Relaxed point defects in MnAl2Ge (Cmcm)

Each is one defect in a periodic cell, named by the atoms that it adds and removes. Nearby atoms may have rearranged, and its site needn't be the most stable one. Unless it was free, the lattice is the bulk crystal's, which may come from another functional.

One Mn vacancy (Al32Ge16Mn15, net moment 1.8 μB), relaxed in r2SCAN:
63
Lattice="7.6395 -7.846 0 -7.6395 0 7.9556 -15.2791 -15.6921 15.9112" pbc="T T T"
Mn 3.785 -6.336 1.989
Ge 0 -3.891 1.989
Al 3.886 -9.016 3.356
Al 1.961 -10.427 4.578
Al 0 -6.688 4.623
Al -1.889 -2.66 4.565
Mn 1.898 -13.228 5.926
Mn 0 -9.326 5.918
Mn -1.898 -5.382 6.007
Ge -3.82 -3.882 5.967
Ge -1.877 -7.811 6.052
Al -3.852 -6.594 7.347
Al -1.889 -10.507 7.369
Al -5.751 -2.66 7.369
Al -1.855 -13.039 8.525
Al -5.785 -5.193 8.525
Al -7.64 -1.133 8.484
Al -3.753 -9.016 8.578
Mn -3.785 -14.182 9.945
Ge -3.684 -11.69 9.945
Mn -5.734 -10.356 9.945
Ge -9.533 -7.882 9.945
Ge -5.746 -7.882 9.945
Mn -7.64 -6.36 9.945
Mn -9.482 -2.319 9.945
Al -3.886 -16.862 11.311
Al -5.572 -12.86 11.345
Al -7.64 -9.17 11.312
Al -9.494 -5.193 11.364
Al -7.64 -14.244 12.35
Al -5.751 -18.353 12.52
Al -9.6 -10.427 12.533
Al -11.427 -6.594 12.542
Ge -9.517 -15.657 13.837
Ge -5.762 -15.657 13.837
Ge -7.64 -19.573 13.948
Mn -9.538 -13.228 13.882
Ge -11.459 -11.728 13.922
Ge -7.64 -11.727 13.897
Mn -11.459 -9.263 13.922
Mn -7.64 -17.172 13.971
Mn -13.381 -13.228 13.963
Al -9.6 -18.273 15.311
Al -7.64 -14.534 15.266
Al -11.427 -14.44 15.303
Al -13.319 -10.427 15.311
Al -7.64 -22.09 15.495
Al -9.707 -20.706 16.5
Al -11.526 -16.862 16.534
Al -13.211 -12.86 16.5
Al -15.279 -9.17 16.532
Ge -11.595 -19.536 17.9
Mn -13.437 -18.011 17.9
Ge -17.079 -15.488 17.9
Ge -13.479 -15.488 17.9
Ge -15.279 -12.084 17.9
Mn -17.185 -10.356 17.9
Al -13.424 -20.885 19.319
Al -17.347 -12.86 19.3
Al -15.279 -16.825 19.36
Al -19.131 -14.44 20.498
Mn -19.099 -17.109 21.878
Ge -21.041 -15.657 21.963
